Relaxed structures from a DFT study of an ordered monolayer of the thiol C11H24S (R-SH → RS* + H*, R = undecyl, H* on a surface anion) on bare monoclinic HfO2(-111)

They can include metastable forms, forms that only their symmetry keeps from distorting, and reference structures, such as a clean host or a free molecule. Many lattices were held, and may come from another functional. Learned potentials proposed many of the starting structures, and made any amorphous part.

A slab (22 C, 48 H, 12 Hf, 24 O and 2 S atoms), relaxed in rev-vdW-DF2 with the first 12 atoms held:
108
Lattice="6.2653 3.6776 0 -5.6051 3.6776 0 0 0 42" pbc="T T F"
O -3.946 3.174 1
O 4.985 4.093 1.448
O -1.22 4.177 1.553
Hf -2.428 2.306 1.904
O 2.559 4.306 1.949
O 1.771 1.988 2.136
Hf 3.791 2.556 2.16
Hf 0.645 3.773 2.445
Hf -5.026 3.994 2.425
O 0.221 5.776 2.943
O -0.571 2.208 3.154
O -3.358 3.061 3.492
O 3.725 2.884 4.13
O 1.029 3.841 4.502
O 0.235 0.275 4.732
Hf -0.111 5.702 5.036
Hf -0.284 2.249 5.304
O -1.38 4.103 5.257
O -2.227 1.677 5.54
Hf -3.341 3.496 5.49
Hf 2.764 3.787 5.743
O 1.786 1.815 6.066
O 1.624 5.606 6.264
O 4.524 2.944 6.6
O -0.261 2.615 7.347
O -3.023 3.544 7.664
O 2.419 3.668 7.835
Hf 1.466 1.701 8.217
Hf 2.032 5.624 8.481
Hf 4.501 3.214 8.563
O 0.033 5.073 8.636
O -5.346 3.767 8.655
Hf -1.266 3.505 8.916
O -2.205 1.533 9.108
O -2.355 5.385 9.28
O 0.453 2.6 9.864
H 0.957 3.259 10.418
S 1.901 5.225 11.028
H -0.447 5.813 11.119
H 0.616 7.251 11.096
C 0.479 6.248 11.538
H -2.703 2.649 11.693
H 1.692 1.081 11.812
H 3.021 2.238 11.838
S -1.747 3.668 11.807
C -2.951 4.985 12.297
H -0.713 1.116 12.977
H 4.107 3.794 13.001
C 0.37 6.365 13.049
C 5.119 3.885 13.437
H -0.028 5.426 13.473
H 1.383 6.487 13.477
H 0.634 2.581 13.764
H 2.071 3.593 13.753
C -3.098 5.144 13.816
C 1.643 2.68 14.207
H -3.528 4.223 14.249
H -2.096 5.25 14.269
H -1.546 2.535 14.857
C 5.02 4.079 14.941
H 3.226 5.278 14.871
C -2.028 1.652 15.318
H -0.226 0.46 15.369
H 4.554 3.19 15.406
C 1.519 2.872 15.727
H -0.281 4.084 15.699
H 1.214 5.019 15.703
C 0.733 4.125 16.141
H 1.044 1.98 16.176
H 2.532 2.922 16.172
C -2.14 1.848 16.824
H -3.91 3.085 16.76
H -2.397 3.993 16.773
C -2.899 3.111 17.213
H -1.124 1.878 17.265
H 3.634 4.643 17.275
H -1.155 5.561 17.637
C 0.615 4.308 17.66
H 0.36 6.462 17.651
H 0.118 3.423 18.1
H 1.629 4.328 18.104
C -0.141 5.574 18.081
H 0.83 0.874 18.67
H 2.352 1.761 18.695
C -3.021 3.289 18.723
C -3.766 4.558 19.126
H -3.528 2.407 19.156
H -2.008 3.299 19.17
H 3.593 3.347 19.574
H 5.119 4.226 19.601
C -0.26 5.748 19.6
C 4.605 3.343 20.024
H -0.772 4.868 20.033
H 0.752 5.752 20.047
C 1.711 1.054 20.638
H -0.041 2.347 20.597
H 1.499 3.222 20.637
C 0.975 2.334 21.024
H -4.415 3.854 21.062
H -2.886 4.726 21.09
C 4.482 3.507 21.541
H 2.727 4.811 21.548
H -1.993 2.005 21.601
H 3.961 2.628 21.962
H 5.492 3.499 21.991
C 3.749 4.783 21.96
H 0.881 2.446 22.116
H 3.667 4.859 23.056

A slab (22 C, 48 H, 12 Hf, 24 O and 2 S atoms), relaxed in rev-vdW-DF2 with the first 12 atoms held:
108
Lattice="6.2653 3.6776 0 -5.6051 3.6776 0 0 0 42" pbc="T T F"
O -3.946 3.174 1
O 4.985 4.093 1.448
O -1.22 4.177 1.553
Hf -2.428 2.306 1.904
O 2.559 4.306 1.949
O 1.771 1.988 2.136
Hf 3.791 2.556 2.16
Hf 0.645 3.773 2.445
Hf -5.026 3.994 2.425
O 0.221 5.776 2.943
O -0.571 2.208 3.154
O -3.358 3.061 3.492
O 3.728 2.891 4.13
O 1.036 3.852 4.506
O 0.229 0.274 4.739
Hf -0.105 5.7 5.027
O -1.387 4.101 5.215
Hf -0.292 2.262 5.316
Hf -3.342 3.505 5.488
O -2.224 1.673 5.564
Hf 2.762 3.784 5.754
O 1.768 1.82 6.062
O 1.628 5.616 6.289
O 4.505 2.876 6.597
O -0.245 2.714 7.351
O -3.005 3.581 7.634
O 2.404 3.663 7.837
Hf 1.465 1.73 8.206
Hf 4.525 3.175 8.543
Hf 2.067 5.662 8.469
O -5.346 3.783 8.596
O 0.117 5.08 8.816
O -2.139 1.462 8.931
Hf -1.307 3.516 8.959
O -2.354 5.387 9.293
O 0.4 2.61 9.882
H 0.269 2.017 10.645
S -3.233 2.683 10.85
H 1.937 1.288 11.343
H 0.432 0.316 11.35
C -4.123 4.027 11.7
H 0.678 5.289 11.877
H 4.763 3.563 12.142
S -0.569 4.819 12.142
H 3.228 2.701 12.206
C 4.242 2.727 12.637
C -4.103 4.006 13.224
H -0.269 1.567 13.326
H 1.236 2.47 13.326
H -4.568 3.078 13.605
H -3.057 3.999 13.586
C 0.759 1.562 13.742
H 2.417 4.188 14.118
H 3.932 5.085 14.12
C 4.184 2.928 14.151
C 3.433 4.201 14.559
H -1.904 5.725 14.612
H -0.393 6.63 14.556
H -1.069 2.975 15.211
H 0.452 3.851 15.233
C 0.676 1.701 15.259
H 0.17 0.818 15.691
H 1.695 1.703 15.691
C -0.062 2.975 15.671
H -3.145 2.839 16.109
C 3.329 4.361 16.079
H 1.587 5.646 16.069
H 2.817 3.477 16.505
H 4.346 4.354 16.518
C 2.598 5.631 16.519
H -1.922 4.459 17.085
H -0.383 5.316 17.134
C -0.194 3.16 17.179
H -0.726 2.293 17.615
H 0.812 3.154 17.643
C -0.922 4.449 17.561
C 2.478 5.769 18.04
H 0.754 7.078 18.033
H -3.968 4.249 18.089
H 1.948 4.887 18.446
H -2.776 2.062 18.49
C -4.503 3.368 18.49
H 2.811 2.273 18.976
H 4.358 3.116 19.039
C -1.077 4.635 19.069
C 3.81 2.249 19.455
H -1.622 3.77 19.491
H -0.077 4.615 19.544
H -0.746 1.143 19.993
H 0.801 1.983 20.046
C -4.634 3.502 20.009
H 1.09 6.304 20.412
C 0.262 1.107 20.451
H -3.627 3.466 20.468
H 1.922 3.755 20.897
C 3.649 2.426 20.965
H 3.477 4.6 20.966
C 2.93 3.721 21.34
H -2.504 5.238 21.376
H -0.959 6.077 21.442
C 0.132 1.25 21.97
H -1.606 2.576 21.985
H -0.048 3.427 22.046
H -0.406 0.373 22.374
H 1.139 1.22 22.425
C -0.585 2.532 22.398
H 2.821 3.831 22.431
H -0.667 2.601 23.494

A slab (11 C, 24 H, 12 Hf, 24 O and 1 S atoms), relaxed in rev-vdW-DF2 with the first 12 atoms held:
72
Lattice="6.2653 3.6776 0 -5.6051 3.6776 0 0 0 42" pbc="T T F"
O -3.946 3.174 1
O 4.985 4.093 1.448
O -1.22 4.177 1.553
Hf -2.428 2.306 1.904
O 2.559 4.306 1.949
O 1.771 1.988 2.136
Hf 3.791 2.556 2.16
Hf 0.645 3.773 2.445
Hf -5.026 3.994 2.425
O 0.221 5.776 2.943
O -0.571 2.208 3.154
O -3.358 3.061 3.492
O 3.732 2.903 4.131
O 1.039 3.854 4.505
O 0.229 0.276 4.741
Hf -0.107 5.702 5.03
O -1.389 4.101 5.195
Hf -0.29 2.265 5.31
Hf -3.342 3.51 5.485
O -2.218 1.674 5.579
Hf 2.763 3.786 5.757
O 1.771 1.83 6.059
O 1.627 5.614 6.284
O 4.488 2.847 6.612
O -0.229 2.752 7.339
O -2.987 3.599 7.614
O 2.408 3.683 7.855
Hf 1.48 1.738 8.203
O -5.359 3.807 8.463
Hf 2.059 5.687 8.466
Hf 4.528 3.205 8.557
O -2.131 1.503 8.919
Hf -1.309 3.513 8.925
O 0.131 5.106 8.928
O -2.341 5.395 9.292
O 0.391 2.572 9.896
H 0.905 3.162 10.481
S -3.298 2.726 10.814
H 5.632 3.36 10.889
H 1.25 1.147 11.467
C -4.373 3.796 11.848
H 3.323 3.487 11.86
C 0.463 6.943 11.905
H 0.474 5.859 12.127
H -1.158 1.388 12.626
H 0.945 3.637 12.833
C 3.737 3.412 12.886
H -3.926 3.798 12.856
C 5.154 3.992 12.888
H 3.778 2.33 13.123
H 2.765 5.197 13.602
C 1.372 3.559 13.855
H -1.418 3.74 13.865
H 5.581 3.93 13.909
C 2.794 4.121 13.855
H 1.401 2.476 14.085
H 0.395 5.344 14.597
C 0.442 4.265 14.844
C -0.973 3.686 14.88
H -3.746 3.823 14.928
H 3.208 4.059 14.881
H -0.921 2.609 15.128
H -1.959 5.467 15.621
C -3.3 3.797 15.94
H 0.884 4.209 15.858
C -1.892 4.392 15.879
H -3.233 2.728 16.211
H 1.286 1.912 16.654
H 0.37 0.408 16.919
C 1.382 0.845 16.917
H -1.435 4.349 16.887
H -3.834 4.469 17.947

A slab (11 C, 24 H, 12 Hf, 24 O and 1 S atoms), relaxed in rev-vdW-DF2 with the first 12 atoms held:
72
Lattice="6.2653 3.6776 0 -5.6051 3.6776 0 0 0 42" pbc="T T F"
O -3.946 3.174 1
O 4.985 4.093 1.448
O -1.22 4.177 1.553
Hf -2.428 2.306 1.904
O 2.559 4.306 1.949
O 1.771 1.988 2.136
Hf 3.791 2.556 2.16
Hf 0.645 3.773 2.445
Hf -5.026 3.994 2.425
O 0.221 5.776 2.943
O -0.571 2.208 3.154
O -3.358 3.061 3.492
O 3.731 2.901 4.131
O 1.038 3.855 4.505
O 0.229 0.273 4.741
Hf -0.107 5.7 5.029
O -1.39 4.102 5.197
Hf -0.29 2.264 5.309
Hf -3.343 3.508 5.488
O -2.22 1.673 5.577
Hf 2.761 3.786 5.757
O 1.77 1.826 6.059
O 1.626 5.613 6.293
O 4.492 2.853 6.608
O -0.223 2.755 7.332
O -3.001 3.597 7.621
O 2.403 3.674 7.85
Hf 1.474 1.742 8.212
Hf 4.524 3.193 8.55
O -5.352 3.796 8.518
Hf 2.062 5.674 8.477
O -2.136 1.487 8.908
Hf -1.308 3.524 8.916
O 0.129 5.094 8.901
O -2.341 5.396 9.291
O 0.354 2.564 9.896
H 0.105 1.89 10.556
S -3.187 2.739 10.818
H 5.808 3.483 10.94
H 1.561 1.216 11.58
H 3.51 3.59 11.937
C -4.166 3.846 11.902
C 0.643 7.058 11.954
H 0.629 5.971 12.16
H -0.971 1.506 12.717
H 1.153 3.74 12.894
H -3.716 3.777 12.907
C 3.934 3.518 12.959
C 5.348 4.103 12.955
H 3.984 2.438 13.199
H 2.962 5.299 13.684
C 1.568 3.662 13.919
H -1.226 3.863 13.927
C 2.99 4.222 13.931
H -0.478 0.354 13.97
H 1.596 2.579 14.154
H 0.594 5.448 14.662
C -0.78 3.797 14.94
C 0.638 4.369 14.907
H -3.554 3.987 14.978
H 3.402 4.155 14.958
H -0.734 2.717 15.18
H -1.743 5.579 15.709
H 1.076 4.311 15.923
C -1.694 4.499 15.947
C -3.111 3.926 15.99
H -3.063 2.849 16.233
H 1.504 2.039 16.75
H 0.561 0.544 16.97
C 1.58 0.964 16.984
H -1.243 4.431 16.956
H -3.64 4.552 18.012

A slab (11 C, 24 H, 12 Hf, 24 O and 1 S atoms), relaxed in rev-vdW-DF2 with the first 12 atoms held:
72
Lattice="6.2653 3.6776 0 -5.6051 3.6776 0 0 0 42" pbc="T T F"
O -3.946 3.174 1
O 4.985 4.093 1.448
O -1.22 4.177 1.553
Hf -2.428 2.306 1.904
O 2.559 4.306 1.949
O 1.771 1.988 2.136
Hf 3.791 2.556 2.16
Hf 0.645 3.773 2.445
Hf -5.026 3.994 2.425
O 0.221 5.776 2.943
O -0.571 2.208 3.154
O -3.358 3.061 3.492
O 3.731 2.913 4.129
O 1.036 3.846 4.499
O 0.232 0.281 4.736
Hf -0.111 5.702 5.033
O -1.392 4.103 5.195
Hf -0.284 2.264 5.295
Hf -3.347 3.506 5.489
O -2.209 1.679 5.592
Hf 2.762 3.794 5.755
O 1.774 1.831 6.069
O 1.626 5.609 6.263
O 4.485 2.861 6.609
O -0.2 2.796 7.326
O -2.986 3.583 7.626
O 2.435 3.698 7.861
Hf 1.505 1.738 8.215
O 0.239 0.146 8.419
Hf 2.055 5.685 8.504
Hf 4.519 3.226 8.557
Hf -1.268 3.516 8.869
O 0.11 5.133 8.869
O -2.134 1.541 9.031
O -2.326 5.378 9.285
O 0.411 2.606 9.871
H -0.166 0.231 10.731
H 0.345 2.064 10.68
S -3.714 2.656 10.916
H 3.847 3.281 11.514
C -5.224 3.454 11.579
H 0.014 5.233 11.726
H 0.682 0.594 12.256
C 0.102 6.17 12.307
H 1.524 2.917 12.462
C 4.325 3.121 12.503
H 4.429 4.132 12.94
H -2.296 4.939 12.961
H 0.543 5.891 13.28
C 3.382 2.289 13.369
H -0.794 2.597 13.431
C 1.984 2.899 13.471
H 2.066 3.963 13.766
H 1.075 1.083 14.236
H -3.138 2.393 14.438
H -1.791 5.864 14.385
C 1.07 2.168 14.455
C -0.37 2.68 14.453
H -0.377 3.76 14.694
H -1.269 0.854 15.19
C -1.272 1.934 15.436
H 1.489 2.26 15.476
C -2.713 2.442 15.462
H 0.753 5.837 15.49
H -2.72 3.513 15.741
H 2.656 4.271 16.129
C 2.661 5.336 16.426
H -0.841 2.011 16.454
C 1.227 5.863 16.486
H 1.203 6.909 16.832
H 0.601 5.267 17.168
H 3.108 5.367 17.437
